Relaxed structures: In0.0625Al0.875Ga0.0625Sb/InAs on InAs0.9375Sb0.0625(110)

Each layer is strained to the substrate's lattice, and an alloy is one quasirandom cell.

Bulk In0.0625Al0.875Ga0.0625Sb, strained in its (110) plane (14 Al, 1 Ga, 1 In and 16 Sb atoms), relaxed in r2SCAN+rVV10:
32
Lattice="8.6465 0 0 0 12.228 0 0 0 8.8103" pbc="T T T"
Al 4.326 0.008 1.103
Al 8.643 0.012 1.103
Sb 2.244 4.504 1.101
Sb 6.406 4.498 1.111
Al 4.326 6.121 1.105
In 8.646 6.127 1.103
Sb 2.161 10.694 1.103
Sb 6.486 10.69 1.101
Sb 4.326 1.505 3.313
Sb 8.637 1.526 3.304
Al 2.17 3.049 3.319
Ga 6.469 3.042 3.319
Sb 4.324 7.633 3.304
Al 2.179 9.202 3.315
Al 6.469 9.201 3.315
Sb 0.001 7.708 3.389
Al 4.327 0.014 5.506
Al 8.643 0.015 5.505
Sb 2.162 4.576 5.507
Sb 6.483 4.568 5.497
Al 4.325 6.119 5.503
Al 8.644 6.115 5.502
Sb 2.172 10.715 5.504
Sb 6.475 10.71 5.507
Sb 0 7.704 7.623
Sb 0 1.519 7.709
Sb 4.324 1.5 7.701
Al 2.173 3.046 7.694
Al 6.474 3.045 7.695
Sb 4.326 7.628 7.709
Al 2.18 9.2 7.697
Al 6.469 9.199 7.697

Bulk InAs, strained in its (110) plane (InAs), relaxed in r2SCAN+rVV10:
{"group": "Imm2", "cell": {"a": 4.29, "b": 4.323, "c": 6.114}, "sites": [["As", "2a", 0, 0, 0.4995], ["In", "2b", 0, 0.5, 0.2505]]}

A superlattice of the two layers (28 Al, 32 As, 2 Ga, 34 In and 32 Sb atoms), relaxed in r2SCAN:
128
Lattice="8.6465 0 0 0 12.228 0 0 0 34.7821" pbc="T T T"
Al 4.326 0.112 1.054
Al 8.643 0.119 1.062
Al 4.327 6.233 1.061
In 8.644 6.222 1.066
Sb 2.251 4.612 1.156
Sb 6.398 4.604 1.171
Sb 2.16 10.807 1.16
Sb 6.486 10.801 1.154
Sb 4.325 1.601 3.292
Sb 8.637 1.628 3.285
Sb 4.323 7.734 3.285
Ga 6.466 3.144 3.366
Al 2.171 3.15 3.36
Sb 0 7.808 3.369
Al 2.18 9.305 3.354
Al 6.467 9.305 3.353
Al 4.325 0.118 5.497
Al 8.644 0.119 5.493
Sb 2.162 4.683 5.538
Sb 6.481 4.677 5.533
Al 4.323 6.226 5.492
Al 8.644 6.222 5.496
Sb 2.171 10.819 5.537
Sb 6.475 10.816 5.538
Sb 8.645 7.805 7.626
Sb -0.001 1.624 7.7
Sb 4.322 1.604 7.697
Al 6.473 3.149 7.723
Al 2.172 3.151 7.722
Sb 4.325 7.733 7.702
Al 2.177 9.302 7.724
Al 6.469 9.301 7.724
Al 4.325 0.11 9.908
Al 8.642 0.116 9.901
Sb 2.245 4.607 9.94
Sb 6.403 4.602 9.948
Al 4.325 6.226 9.906
In 8.645 6.232 9.926
Sb 2.159 10.799 9.937
Sb 6.485 10.794 9.936
Sb 4.325 1.597 12.123
Sb 8.637 1.63 12.097
Sb 4.322 7.746 12.096
Al 2.173 3.148 12.159
Ga 6.465 3.142 12.157
Sb 0 7.823 12.212
Al 2.18 9.315 12.158
Al 6.466 9.314 12.16
Al 4.325 0.118 14.324
Al 8.643 0.119 14.289
Sb 2.161 4.682 14.345
Sb 6.483 4.676 14.332
Al 4.324 6.225 14.281
Al 8.644 6.223 14.319
Sb 2.166 10.812 14.365
Sb 6.479 10.807 14.369
Sb 0 1.643 16.464
Sb 4.323 1.655 16.482
Sb 4.324 7.748 16.461
Sb 8.645 7.746 16.491
Al 2.158 3.183 16.568
Al 6.487 3.183 16.562
Al 2.16 9.284 16.567
Al 6.485 9.284 16.572
As 2.161 4.492 18.64
As 6.486 4.492 18.635
As 2.163 10.602 18.635
As 6.484 10.604 18.637
In 0 6.018 18.703
In 4.323 6.02 18.683
In 0 12.133 18.68
In 4.323 12.134 18.686
As 0 1.42 20.835
As 4.324 1.421 20.839
In 2.162 2.94 20.79
In 6.485 2.941 20.787
As 0 7.54 20.846
As 4.324 7.536 20.837
In 2.163 9.058 20.791
In 6.484 9.058 20.792
As 2.162 4.475 22.946
As 6.486 4.475 22.945
As 2.163 10.592 22.946
As 6.485 10.593 22.946
In 0.001 5.999 22.984
In 4.324 6 22.985
In 0.001 12.115 22.984
In 4.324 12.115 22.985
As 0.001 1.421 25.132
As 4.324 1.422 25.129
In 2.163 2.945 25.101
In 6.486 2.945 25.101
As 0.001 7.541 25.121
As 4.324 7.536 25.132
In 2.164 9.062 25.1
In 6.485 9.062 25.1
As 2.162 4.481 27.251
As 6.487 4.481 27.252
In 0.001 6.003 27.263
In 4.325 6.003 27.286
As 2.164 10.594 27.254
As 6.485 10.595 27.253
In 0.001 12.118 27.288
In 4.324 12.12 27.282
As 0.001 1.424 29.442
As 4.324 1.435 29.426
In 2.16 2.951 29.4
In 6.489 2.951 29.403
As 0.001 7.531 29.41
As 4.325 7.529 29.446
In 2.163 9.054 29.397
In 6.486 9.054 29.395
As 2.169 10.603 31.532
As 6.48 10.605 31.529
As 2.162 4.475 31.556
As 6.487 4.475 31.561
In 0.001 6 31.562
In 4.324 5.997 31.608
In 0.002 12.114 31.598
In 4.324 12.118 31.568
As 0.001 7.621 33.641
As 4.324 1.395 33.743
In 2.173 2.933 33.694
In 6.474 2.932 33.701
In 2.18 9.102 33.693
In 6.47 9.101 33.687
As 0 1.421 33.763
As 4.326 7.545 33.766
